Relaxed structures from a DFT study of interstitial H in amorphous In-Ga-Zn oxide (In:Ga:Zn = 2:3:1)

They can include metastable forms and reference structures, such as a clean host or a free molecule. Learned potentials proposed many of the starting structures, and made any amorphous part.

A periodic cell (Ga36HIn24O102Zn12, charge +1), relaxed in HSE06:
175
Lattice="12.9451 0 0 0 12.9451 0 0 0 12.9451" pbc="T T T"
Ga 3.488 9.213 0.059
In 12.914 3.455 0.205
In 2.821 5.692 0.228
O 10.315 9.21 0.287
O 0.237 1.294 0.351
O 11.943 5.304 0.396
O 5.695 0.113 0.481
In 7.776 0.231 0.64
O 7.14 3.475 0.614
O 0.708 11.582 0.563
Ga 12.743 6.923 0.664
O 9.35 1.75 0.933
O 6.477 6.446 0.928
O 1.748 4.046 1.008
Zn 5.344 3.457 1.055
O 0.062 9.239 1.417
In 1.824 0.606 1.53
O 1.477 6.914 1.507
O 6.913 9.29 1.47
O 4.048 2.237 1.726
O 4.179 4.915 1.654
In 8.101 7.578 1.707
In 11.191 1.109 1.764
O 8.925 5.365 1.906
O 3.139 9.418 1.9
Ga 8.12 2.755 2.019
Ga 10.961 8.926 1.993
O 8.472 11.766 1.999
O 11.838 3.06 2.056
O 11.639 7.188 2.15
Ga 12.883 11.132 2.242
In 10.949 5.116 2.323
Ga 2.872 3.546 2.399
In 5.192 0.604 2.49
O 7.137 1.288 2.451
Ga 1.504 8.652 2.54
O 11.143 10.691 2.532
Zn 5.507 5.948 2.74
Ga 7.174 10.632 2.68
O 12.812 -0.001 2.775
O 3.171 12.553 2.794
O 9.448 8.468 2.99
Ga 3.787 10.772 3.011
O 5.523 11.405 3.034
O 1.823 2.063 3.172
Zn 0.934 5.92 3.301
O 1.089 10.333 3.425
O 8.973 3.366 3.543
O 6.441 4.223 3.471
O 10.435 0.735 3.726
Zn 0.096 3.028 3.659
Ga 8.204 5.13 3.699
O 7.25 6.756 3.681
In 9.748 11.703 3.706
O 2.318 4.663 3.819
O 12.342 4.879 3.92
O 1.167 7.678 4.083
O 8.187 10.492 4.252
O 4.898 1.605 4.425
O 4.579 6.568 4.39
O 9.805 5.922 4.547
Ga 12.395 0.111 4.644
In 2.811 0.885 4.721
Ga 9.719 7.779 4.654
O 3.356 10.229 4.748
Ga 5.628 3.304 4.799
In 9.251 1.924 5.028
Ga 3.356 5.446 5.106
Ga 1.598 10.738 5.128
O 12.611 1.848 5.162
O 11.284 8.654 5.248
O 11.3 11.701 5.253
O 1.19 12.504 5.294
O 5.941 9.211 5.43
O 7.954 0.375 5.478
Ga 0.111 8.05 5.521
In 6.174 7.165 5.556
O 4.33 4.072 5.851
In 11.313 5.025 5.852
Ga 7.589 9.958 5.872
O 4.081 12.516 5.938
O 8.42 8.119 5.991
Ga 4.738 10.605 5.961
In 5.93 0.691 6.171
O 6.782 2.77 6.16
O 10.125 3.33 6.231
O 0.803 9.621 6.397
O 6.439 11.433 6.47
O 2.361 1.919 6.59
O 7.337 5.551 6.646
O 2.508 6.221 6.556
O 12.696 6.614 6.56
Ga 0.546 2.299 6.717
O 0.12 4.069 6.744
In 11.327 10.248 6.679
O 9.033 10.689 7.061
Ga 8.418 12.526 7.102
Ga 8.531 6.758 7.348
O 9.879 0.665 7.363
Ga 1.048 5.475 7.457
O 10.202 6.056 7.488
Zn 3.135 0.28 7.591
Zn 3.653 3.286 7.58
Ga 6.785 4.001 7.553
O 5.5 7.361 7.682
O 4.268 10.257 7.739
O 4.799 1.412 7.872
Zn 3.714 6.872 7.872
In 9.986 2.64 8.148
O 12.853 1.443 8.193
O 11.047 8.789 8.283
In 2.3 9.849 8.366
Zn 5.759 11.358 8.388
O 7.176 12.93 8.442
O 5.234 4.33 8.545
O 11.867 11.343 8.498
O 2.117 11.89 8.458
O 2.249 4.494 8.642
O 8.04 3.214 8.735
Ga 11.262 6.948 8.666
O 8.169 7.752 8.831
Zn 0.439 12.609 8.77
In 9.004 9.656 9.013
Zn 10.557 12.738 8.974
O 0.122 6.355 9.057
O 11.296 3.974 9.181
O 2.987 8.018 9.214
In 6.187 8.286 9.346
O 6.975 10.245 9.406
O 0.619 9.255 9.507
Ga 4.95 1.36 9.71
H 12.902 5.695 9.741
Ga 11.899 9.918 9.758
O 10.509 1.438 9.939
O 3.187 1.772 9.878
In 12.415 2.354 10.019
O 9.462 11.533 10.021
Ga 5.283 4.399 10.388
In 7.517 12.289 10.401
Ga 7.78 2.708 10.518
Ga 2.221 4.378 10.461
O 10.732 6.415 10.463
O 5.304 12.657 10.516
O 5.94 2.659 10.63
In 1.445 7.701 10.593
O 0.474 0.411 10.708
O 10.306 9.216 10.653
Ga 10.547 4.586 10.764
Ga 2.074 1.309 11.196
O 1.161 3.008 11.171
O 6.336 5.623 11.241
O 8.847 4.044 11.26
O 8.13 1.128 11.415
O 3.78 4.499 11.404
O 1.507 5.835 11.439
O 6.222 8.453 11.386
O 12.21 10.849 11.46
O 11.365 3.171 11.767
Zn 10.041 1.611 11.914
Ga 10.446 7.784 11.855
O 1.951 9.224 12.023
O 12.47 7.953 12.071
In 9.983 10.92 12.114
Ga 4.519 12.392 12.229
Ga 5.679 6.996 12.311
O 7.882 11.374 12.265
Ga 12.688 12.629 12.269
O 2.895 0.34 12.524
Ga 0.3 9.765 12.593
Zn 6.545 9.96 12.615
O 4.613 10.572 12.555
O 8.997 7.005 12.699
O 3.944 7.431 12.711
In 7.968 5.207 12.773
O 10.885 12.818 12.77

A periodic cell (Ga36HIn24O102Zn12, charge +1), relaxed in r2SCAN:
175
Lattice="12.9451 0 0 0 12.9451 0 0 0 12.9451" pbc="T T T"
H 11.249 5.524 0.061
Ga 3.538 9.165 0.085
In 0.039 3.43 0.216
In 2.877 5.721 0.271
O 10.008 8.839 0.276
O 0.167 1.267 0.366
O 5.713 0.118 0.479
In 7.816 0.223 0.584
O 7.158 3.486 0.633
O 12.111 5.37 0.596
O 6.795 6.578 0.632
O 0.729 11.559 0.572
Ga 12.819 7.126 0.819
O 9.367 1.81 0.883
Zn 5.36 3.488 1.023
O 1.796 4.043 1.04
O 0.137 9.152 1.364
In 1.772 0.517 1.533
O 6.783 9.352 1.522
O 1.547 6.899 1.616
In 11.198 1.097 1.719
O 4.104 2.27 1.743
O 4.245 4.949 1.685
O 8.908 5.53 1.934
O 3.177 9.419 1.941
Ga 8.121 2.734 2.019
In 7.89 7.652 1.968
Ga 10.791 8.836 1.976
O 8.493 11.747 1.962
O 11.837 3.085 2.065
Ga 12.848 11.057 2.229
O 11.625 7.209 2.265
Ga 2.88 3.498 2.432
O 11.085 10.613 2.38
In 5.208 0.617 2.487
O 7.197 1.246 2.481
In 10.898 5.125 2.521
Ga 1.571 8.647 2.614
Ga 7.145 10.712 2.696
O 3.164 12.543 2.817
O 12.798 12.876 2.772
Zn 5.381 5.864 2.925
O 9.366 8.483 3.103
Ga 3.804 10.778 3.058
O 5.517 11.466 3.119
O 1.811 2.018 3.161
Zn 0.971 5.896 3.367
O 9.031 3.419 3.484
O 6.446 4.175 3.48
O 1.042 10.299 3.457
O 10.433 0.744 3.69
Zn 0.109 3.011 3.657
Ga 8.158 5.137 3.71
O 7.073 6.712 3.713
In 9.763 11.687 3.676
O 2.329 4.6 3.855
O 12.38 4.86 4.003
O 1.2 7.654 4.144
O 8.149 10.548 4.263
O 4.893 1.569 4.445
O 9.793 5.909 4.507
O 4.463 6.596 4.466
Ga 12.395 0.124 4.634
Ga 9.762 7.77 4.749
In 2.812 0.849 4.755
Ga 5.612 3.267 4.811
O 3.345 10.226 4.798
In 9.226 1.935 4.987
O 12.605 1.86 5.18
Ga 3.289 5.422 5.191
O 11.296 8.702 5.227
Ga 1.579 10.734 5.166
O 11.31 11.684 5.191
O 1.17 12.504 5.31
O 8.006 0.348 5.496
Ga 0.103 8.064 5.541
O 5.93 9.217 5.484
In 6.059 7.158 5.673
O 4.353 4.073 5.878
In 11.296 4.983 5.907
Ga 7.598 9.965 5.891
O 8.399 8.123 5.987
Ga 4.731 10.603 6.039
O 4.061 12.491 6.032
O 6.823 2.756 6.121
In 5.961 0.664 6.187
O 10.084 3.309 6.229
O 0.784 9.619 6.431
O 6.429 11.45 6.5
O 2.366 1.935 6.606
O 7.336 5.551 6.621
O 2.435 6.205 6.598
O 12.601 6.638 6.572
Ga 0.544 2.31 6.747
In 11.333 10.302 6.699
O 0.125 4.08 6.834
O 9.04 10.697 7.063
Ga 8.479 12.537 7.142
O 9.955 0.636 7.444
O 10.19 6.129 7.384
Ga 8.505 6.776 7.39
Ga 6.771 4.003 7.516
Zn 3.671 3.266 7.595
Ga 1.017 5.507 7.586
Zn 3.11 0.333 7.687
O 5.335 7.242 7.676
O 4.834 1.461 7.857
O 4.393 10.162 7.879
Zn 3.639 6.523 8.095
O 12.893 1.465 8.249
In 9.943 2.62 8.174
O 11.068 8.851 8.245
Ga 11.513 6.964 8.418
In 2.349 9.776 8.435
Zn 5.75 11.509 8.427
O 2.119 11.825 8.401
O 7.214 0.065 8.451
O 5.23 4.341 8.526
O 11.886 11.39 8.532
O 7.971 3.169 8.702
O 2.424 4.574 8.706
O 7.962 7.821 8.769
Zn 0.474 12.611 8.796
O 0.282 6.43 9.017
In 8.989 9.604 9.026
O 11.181 3.994 9.149
Zn 10.591 12.755 9.112
In 5.91 8.517 9.155
O 3.052 7.947 9.299
O 6.978 10.336 9.376
O 0.649 9.318 9.594
Ga 4.928 1.32 9.696
O 3.109 1.518 9.745
Ga 11.893 9.927 9.744
In 12.386 2.465 10.028
O 10.519 1.457 10.061
O 10.733 6.567 10.089
O 9.49 11.485 10.051
Ga 5.289 4.393 10.37
In 7.553 12.242 10.406
Ga 7.695 2.63 10.462
Ga 2.213 4.422 10.525
In 1.322 7.563 10.515
O 5.303 12.617 10.498
O 5.861 2.62 10.643
O 0.424 0.366 10.734
Ga 10.478 4.805 10.713
O 10.314 9.201 10.68
Ga 2.042 1.233 11.162
O 1.216 2.966 11.168
O 8.864 3.837 11.231
O 6.429 5.56 11.178
O 6.172 8.52 11.241
O 8.078 1.087 11.43
O 3.817 4.482 11.437
O 12.185 10.785 11.521
O 1.527 5.799 11.578
Ga 10.621 7.646 11.672
O 11.437 3.397 11.767
Zn 9.944 1.959 11.908
O 2.019 9.098 12.027
Ga 5.758 7.004 12.128
O 12.501 7.902 12.082
In 9.956 10.779 12.201
Ga 4.524 12.389 12.234
O 9.999 5.976 12.337
O 7.869 11.302 12.284
Ga 12.599 12.588 12.276
O 2.899 0.349 12.534
Ga 0.431 9.779 12.556
Zn 6.507 9.925 12.592
O 4.603 10.576 12.584
In 8.101 5.146 12.757
O 4.096 7.406 12.816
O 10.838 12.684 12.887

A periodic cell (Ga36HIn24O102Zn12, charge +1), relaxed in HSE06:
175
Lattice="12.9451 0 0 0 12.9451 0 0 0 12.9451" pbc="T T T"
H 11.262 5.524 0.045
Ga 3.533 9.16 0.073
In 0.027 3.424 0.231
O 10.04 8.868 0.228
In 2.865 5.708 0.253
O 0.148 1.263 0.391
O 5.707 0.071 0.498
In 7.806 0.205 0.575
O 12.105 5.376 0.59
O 6.806 6.545 0.642
O 0.718 11.559 0.568
O 7.195 3.51 0.653
Ga 12.811 7.136 0.806
O 9.378 1.775 0.864
Zn 5.42 3.55 1.145
O 1.781 4.053 1.053
O 0.141 9.149 1.334
In 1.74 0.493 1.545
O 6.766 9.351 1.548
O 1.538 6.901 1.592
In 11.196 1.087 1.715
O 4.23 4.993 1.69
O 4.146 2.313 1.797
O 8.919 5.51 1.933
O 3.183 9.413 1.925
Ga 8.159 2.7 1.996
In 7.824 7.639 1.994
Ga 10.744 8.829 1.95
O 8.468 11.749 1.972
O 11.813 3.083 2.057
O 11.605 7.224 2.233
Ga 12.826 11.039 2.205
O 7.182 1.245 2.431
Ga 2.871 3.499 2.433
O 11.078 10.58 2.404
In 5.203 0.619 2.483
In 10.901 5.154 2.509
Ga 1.567 8.647 2.584
Ga 7.127 10.72 2.71
O 3.156 12.55 2.802
O 12.774 12.856 2.767
Zn 5.323 5.868 2.994
Ga 3.782 10.783 3.046
O 9.328 8.448 3.074
O 5.496 11.466 3.116
O 1.804 2.016 3.151
Zn 0.992 5.893 3.357
O 1.067 10.313 3.397
O 8.986 3.389 3.494
O 6.401 4.18 3.497
O 10.403 0.738 3.665
Zn 0.08 3 3.651
Ga 8.144 5.109 3.68
O 7.063 6.688 3.723
In 9.76 11.682 3.66
O 2.356 4.618 3.86
O 12.374 4.869 3.972
O 1.171 7.665 4.114
O 8.158 10.539 4.255
O 4.902 1.546 4.446
O 9.767 5.891 4.502
Ga 12.402 0.104 4.63
O 4.484 6.585 4.576
In 2.805 0.847 4.74
Ga 9.709 7.752 4.732
Ga 5.596 3.245 4.825
O 3.322 10.223 4.78
In 9.248 1.925 4.99
Ga 1.55 10.713 5.125
O 12.6 1.838 5.171
Ga 3.302 5.383 5.236
O 11.23 8.672 5.209
O 11.279 11.702 5.19
O 1.171 12.485 5.288
O 7.999 0.377 5.518
Ga 0.041 8.049 5.491
O 5.919 9.235 5.471
In 6.121 7.188 5.69
O 4.315 4.007 5.891
In 11.303 4.981 5.885
Ga 7.578 9.993 5.881
O 8.354 8.098 5.991
Ga 4.703 10.619 6.013
O 4.042 12.497 5.996
O 6.794 2.753 6.142
In 5.947 0.663 6.192
O 10.106 3.297 6.222
O 0.632 9.65 6.319
O 6.408 11.465 6.468
O 2.344 1.898 6.588
O 2.453 6.178 6.649
O 12.61 6.629 6.552
Ga 0.536 2.307 6.74
O 7.319 5.557 6.684
In 11.402 10.295 6.661
O 0.129 4.081 6.769
O 9.02 10.699 7.048
Ga 8.482 12.543 7.141
O 10.22 6.119 7.368
Ga 8.54 6.749 7.393
O 9.943 0.648 7.46
Ga 6.761 3.983 7.539
Zn 3.121 0.317 7.649
Zn 3.638 3.254 7.642
Ga 1.03 5.446 7.615
O 5.416 7.351 7.71
O 4.338 10.247 7.835
O 4.825 1.402 7.882
Zn 3.613 6.932 7.929
In 9.96 2.628 8.17
O 11.101 8.866 8.215
O 12.876 1.495 8.254
Ga 11.544 6.976 8.384
Zn 5.794 11.44 8.403
O 7.217 0.012 8.46
O 5.226 4.299 8.54
O 11.891 11.404 8.519
O 2.138 11.915 8.547
O 7.991 3.154 8.699
O 2.261 4.37 8.705
In 2.458 9.921 8.694
O 8.107 7.787 8.815
Zn 0.447 12.653 8.817
O 0.314 6.458 8.985
In 9.053 9.631 8.981
Zn 10.586 12.766 9.114
O 11.19 3.986 9.153
In 6.125 8.398 9.277
O 3.074 8.035 9.379
O 7.02 10.286 9.371
O 0.669 9.325 9.586
Ga 4.931 1.306 9.722
Ga 11.92 9.944 9.721
O 3.142 1.6 9.83
In 12.395 2.477 10.043
O 9.49 11.489 10.047
O 10.541 1.467 10.069
O 10.786 6.566 10.069
Ga 5.28 4.378 10.374
In 7.553 12.234 10.409
Ga 7.705 2.628 10.458
Ga 2.2 4.382 10.522
In 1.31 7.556 10.508
O 5.311 12.61 10.526
O 5.881 2.617 10.639
O 10.351 9.213 10.642
Ga 10.491 4.815 10.704
O 0.426 0.389 10.758
Ga 2.048 1.242 11.195
O 1.194 2.958 11.224
O 8.868 3.847 11.221
O 6.41 5.57 11.167
O 6.248 8.483 11.32
O 8.081 1.081 11.42
O 3.803 4.492 11.419
O 12.208 10.794 11.497
O 1.54 5.797 11.551
Ga 10.639 7.656 11.634
O 11.439 3.418 11.77
Zn 9.939 1.988 11.896
O 2.025 9.124 11.998
O 12.516 7.901 12.062
Ga 5.745 6.972 12.169
In 9.971 10.783 12.161
Ga 4.516 12.38 12.244
O 9.997 5.997 12.305
O 7.887 11.302 12.276
Ga 12.597 12.589 12.278
Ga 0.433 9.782 12.537
O 4.602 10.556 12.548
O 2.89 0.335 12.562
Zn 6.517 9.942 12.626
In 8.124 5.15 12.752
O 4.082 7.4 12.806
O 10.85 12.639 12.907

A periodic cell (Ga36HIn24O102Zn12, charge -1), relaxed in r2SCAN:
175
Lattice="12.9451 0 0 0 12.9451 0 0 0 12.9451" pbc="T T T"
Ga 3.525 9.191 0.017
O 0.631 1.26 0.132
In 0.075 3.36 0.138
In 2.922 5.709 0.256
Ga 12.806 6.734 0.33
O 10.338 9.212 0.283
O 5.71 0.074 0.546
O 0.744 11.506 0.54
In 7.773 0.22 0.683
O 7.149 3.454 0.711
H 9.947 4.068 0.793
O 9.324 1.663 1.004
O 1.765 4.075 1.026
O 6.443 6.477 0.988
Zn 5.361 3.447 1.154
O 1.44 6.873 1.405
O 0.046 9.192 1.425
O 6.914 9.348 1.454
In 1.997 0.659 1.552
O 4.008 2.208 1.732
In 11.169 1.062 1.789
O 4.186 4.883 1.765
O 11.627 6.93 1.795
In 8.066 7.638 1.788
Ga 11.075 8.808 1.923
O 3.18 9.393 1.889
O 12.044 2.92 1.991
O 8.508 11.765 2.041
Ga 8.16 2.736 2.097
O 8.751 5.632 2.132
In 10.771 4.928 2.154
Ga 12.925 11.124 2.232
O 7.134 1.292 2.538
Ga 2.848 3.573 2.455
Ga 1.525 8.612 2.463
O 11.191 10.639 2.506
In 5.203 0.599 2.567
O 12.854 0.01 2.732
Ga 7.183 10.654 2.705
Zn 5.501 6.031 2.782
O 3.212 12.538 2.874
O 9.586 8.439 2.98
Ga 3.791 10.734 3.057
O 5.532 11.388 3.11
O 1.867 2.069 3.248
Zn 0.722 5.921 3.16
O 1.177 10.336 3.397
O 9.027 3.426 3.579
O 6.435 4.292 3.569
Zn 0.137 3.067 3.669
In 9.819 11.622 3.72
O 10.479 0.71 3.776
O 2.139 4.697 3.821
O 12.161 4.845 3.808
O 7.133 6.879 3.843
Ga 8.136 5.235 3.864
O 1.115 7.644 3.98
O 8.207 10.446 4.266
O 4.433 6.632 4.355
O 4.877 1.665 4.487
Ga 12.4 0.146 4.623
O 9.694 5.992 4.726
Ga 9.732 7.84 4.693
In 2.83 0.895 4.822
O 3.386 10.267 4.834
Ga 5.572 3.389 4.873
In 9.324 1.933 5.102
Ga 3.181 5.541 5.089
Ga 1.601 10.756 5.135
O 12.612 1.89 5.169
O 11.322 8.719 5.196
O 11.364 11.687 5.253
O 1.188 12.526 5.285
O 7.917 0.435 5.45
Ga 0.135 8.068 5.465
O 5.937 9.24 5.528
In 5.99 7.171 5.646
O 4.23 4.185 5.85
In 11.275 5.069 5.838
Ga 7.613 9.963 5.918
O 8.516 8.231 6.057
Ga 4.776 10.661 6.056
O 4.116 12.557 6.083
O 6.73 2.864 6.234
In 5.947 0.779 6.253
O 10.096 3.412 6.294
O 12.646 6.59 6.373
O 0.837 9.596 6.378
O 6.491 11.473 6.515
O 2.404 6.315 6.563
O 2.36 1.98 6.662
Ga 0.528 2.343 6.743
O 7.332 5.616 6.67
In 11.329 10.224 6.703
O 0.09 4.102 6.848
O 9.067 10.765 7.071
Ga 8.427 12.586 7.07
O 9.866 0.797 7.259
Ga 8.552 6.827 7.367
Ga 0.936 5.614 7.515
Zn 3.664 3.373 7.588
Ga 6.789 4.101 7.623
O 10.197 6.076 7.587
O 5.31 7.278 7.68
Zn 3.132 0.419 7.78
O 4.81 1.566 7.929
O 4.426 10.212 7.887
Zn 3.625 6.505 8.086
O 12.851 1.393 8.169
In 9.981 2.813 8.248
O 11.037 8.788 8.326
In 2.372 9.79 8.349
O 2.139 11.839 8.3
O 7.2 0.119 8.419
O 11.865 11.373 8.468
Zn 5.781 11.531 8.451
O 5.219 4.425 8.6
O 2.412 4.718 8.67
Zn 0.487 12.555 8.746
O 8.017 3.329 8.819
Ga 11.316 6.87 8.808
O 7.972 7.872 8.753
Zn 10.582 12.8 8.84
O 0.179 6.501 8.996
In 8.961 9.68 9.025
In 5.944 8.496 9.2
O 3.036 7.981 9.251
O 11.343 4.042 9.379
O 0.664 9.405 9.512
O 6.966 10.368 9.454
Ga 11.881 9.93 9.734
Ga 4.96 1.42 9.773
O 10.442 1.449 9.864
O 3.138 1.532 9.864
In 12.412 2.314 9.996
O 9.512 11.613 9.984
In 7.597 12.375 10.392
Ga 5.293 4.439 10.454
Ga 2.172 4.511 10.483
O 10.626 6.474 10.528
In 1.316 7.667 10.464
O 5.387 12.69 10.511
O 0.488 0.354 10.645
Ga 7.826 2.832 10.62
O 5.956 2.698 10.694
O 10.238 9.275 10.668
O 1.207 3.039 11.078
Ga 10.817 4.647 11.107
Ga 2.036 1.286 11.294
O 6.414 5.547 11.349
O 6.229 8.467 11.292
O 8.994 4.054 11.374
O 3.762 4.481 11.432
O 8.129 1.191 11.469
O 1.562 5.923 11.55
O 12.204 10.846 11.451
O 11.445 2.854 11.836
Ga 10.351 7.819 11.85
Zn 10.034 1.554 11.909
O 12.475 8.015 11.958
O 1.972 9.171 12.018
In 10.027 10.947 12.114
Ga 4.597 12.361 12.218
Ga 12.771 12.591 12.247
Ga 5.795 7.017 12.296
O 7.925 11.399 12.269
O 3.005 0.281 12.52
Zn 6.605 9.939 12.542
O 4.671 10.541 12.511
O 12.002 5.198 12.647
Ga 0.323 9.731 12.572
O 8.915 7.068 12.745
O 4.046 7.429 12.738
O 10.989 12.843 12.816
In 8.085 5.175 12.935

A periodic cell (Ga36HIn24O102Zn12, charge -1), relaxed in HSE06:
175
Lattice="12.9451 0 0 0 12.9451 0 0 0 12.9451" pbc="T T T"
Ga 3.516 9.188 0.005
O 0.68 1.267 0.13
In 0.07 3.353 0.138
In 2.903 5.706 0.248
Ga 12.797 6.74 0.319
O 10.337 9.223 0.259
O 0.728 11.496 0.521
O 5.713 0.04 0.563
In 7.768 0.205 0.693
O 7.147 3.475 0.724
H 9.97 4.037 0.818
O 9.312 1.641 1.005
O 1.755 4.077 1.028
O 6.444 6.467 1.009
Zn 5.352 3.439 1.155
O 1.429 6.872 1.385
O 0.032 9.189 1.4
In 2.076 0.731 1.528
O 6.923 9.339 1.477
O 3.988 2.197 1.728
In 11.146 1.059 1.804
O 4.178 4.881 1.754
O 11.611 6.936 1.769
In 8.059 7.624 1.795
Ga 11.06 8.808 1.903
O 3.173 9.392 1.872
O 12.046 2.892 1.973
Ga 8.162 2.731 2.088
In 10.775 4.953 2.133
O 8.751 5.618 2.129
O 8.482 11.769 2.065
Ga 12.917 11.139 2.208
Ga 1.509 8.621 2.43
O 7.109 1.304 2.508
Ga 2.843 3.595 2.456
O 11.195 10.62 2.514
In 5.204 0.587 2.576
O 12.811 0.008 2.731
Ga 7.167 10.65 2.723
Zn 5.498 6.019 2.808
O 3.211 12.554 2.856
O 9.578 8.418 2.965
Ga 3.757 10.74 3.045
O 5.51 11.377 3.107
Zn 0.733 5.922 3.167
O 1.873 2.088 3.251
O 1.195 10.36 3.343
O 8.992 3.405 3.591
O 6.421 4.3 3.594
Zn 0.109 3.045 3.655
In 9.822 11.604 3.712
O 10.443 0.702 3.778
O 2.169 4.731 3.82
O 12.152 4.84 3.779
Ga 8.136 5.217 3.855
O 7.153 6.873 3.85
O 1.076 7.67 3.944
O 8.209 10.441 4.269
O 4.472 6.625 4.406
O 4.874 1.666 4.478
Ga 12.393 0.136 4.615
O 9.675 5.98 4.74
Ga 9.674 7.83 4.685
In 2.816 0.902 4.812
O 3.358 10.275 4.819
Ga 5.565 3.385 4.89
In 9.322 1.93 5.106
Ga 3.205 5.538 5.11
Ga 1.567 10.745 5.099
O 12.612 1.876 5.166
O 11.251 8.695 5.207
O 11.344 11.691 5.248
O 1.184 12.519 5.264
Ga 0.071 8.067 5.416
O 7.899 0.466 5.477
O 5.922 9.255 5.531
In 6.037 7.196 5.661
In 11.28 5.063 5.823
O 4.212 4.159 5.858
Ga 7.596 9.982 5.916
Ga 4.747 10.675 6.035
O 4.096 12.575 6.05
O 8.455 8.211 6.059
In 5.927 0.779 6.247
O 6.703 2.864 6.256
O 10.119 3.395 6.294
O 12.675 6.563 6.314
O 0.694 9.63 6.287
O 6.465 11.492 6.487
O 2.426 6.316 6.577
O 2.35 1.968 6.653
Ga 0.523 2.343 6.738
O 7.324 5.619 6.712
In 11.404 10.223 6.682
O 0.097 4.102 6.833
O 9.043 10.766 7.063
Ga 8.419 12.588 7.071
O 9.852 0.797 7.269
Ga 8.581 6.806 7.36
Ga 0.942 5.612 7.502
Zn 3.651 3.381 7.611
Ga 6.788 4.092 7.643
O 10.233 6.083 7.565
Zn 3.14 0.411 7.748
O 5.365 7.328 7.727
O 4.387 10.281 7.85
O 4.814 1.527 7.943
Zn 3.632 6.625 8.062
O 12.851 1.417 8.178
In 9.989 2.805 8.245
O 11.058 8.806 8.315
O 7.207 0.068 8.439
Zn 5.828 11.467 8.431
O 2.15 11.883 8.399
In 2.459 9.871 8.536
O 11.868 11.381 8.461
O 5.228 4.412 8.619
O 2.39 4.705 8.671
O 8.034 3.322 8.823
Ga 11.313 6.884 8.807
O 8.099 7.829 8.796
Zn 0.47 12.58 8.763
Zn 10.573 12.801 8.839
O 0.173 6.52 8.964
In 9.009 9.694 8.99
O 3.027 8.005 9.298
In 6.118 8.382 9.29
O 11.329 4.033 9.387
O 7.001 10.308 9.443
O 0.673 9.409 9.508
Ga 11.894 9.944 9.725
Ga 4.97 1.404 9.785
O 10.457 1.453 9.86
O 3.165 1.593 9.906
In 12.411 2.326 10.003
O 9.512 11.611 9.986
In 7.603 12.365 10.402
Ga 5.288 4.423 10.467
Ga 2.175 4.502 10.477
O 10.635 6.477 10.525
In 1.288 7.655 10.452
O 5.407 12.685 10.533
Ga 7.84 2.828 10.622
O 0.487 0.375 10.66
O 5.973 2.694 10.69
O 10.252 9.279 10.651
O 1.195 3.047 11.079
Ga 10.814 4.647 11.109
Ga 2.04 1.297 11.299
O 8.99 4.064 11.386
O 3.758 4.481 11.438
O 6.395 5.554 11.355
O 6.271 8.439 11.352
O 12.205 10.856 11.435
O 8.14 1.186 11.459
O 1.573 5.924 11.529
O 11.444 2.854 11.839
Ga 10.338 7.825 11.835
Zn 10.043 1.54 11.909
O 12.479 8.015 11.944
O 1.971 9.179 11.999
In 10.044 10.95 12.088
Ga 4.606 12.348 12.222
Ga 5.778 6.998 12.334
O 7.945 11.402 12.271
Ga 12.782 12.605 12.257
O 3.021 0.276 12.508
O 4.673 10.524 12.49
O 12.013 5.194 12.637
Ga 0.321 9.736 12.554
Zn 6.617 9.943 12.577
O 8.926 7.059 12.757
O 4.037 7.422 12.752
O 11.002 12.843 12.822
In 8.079 5.181 12.935
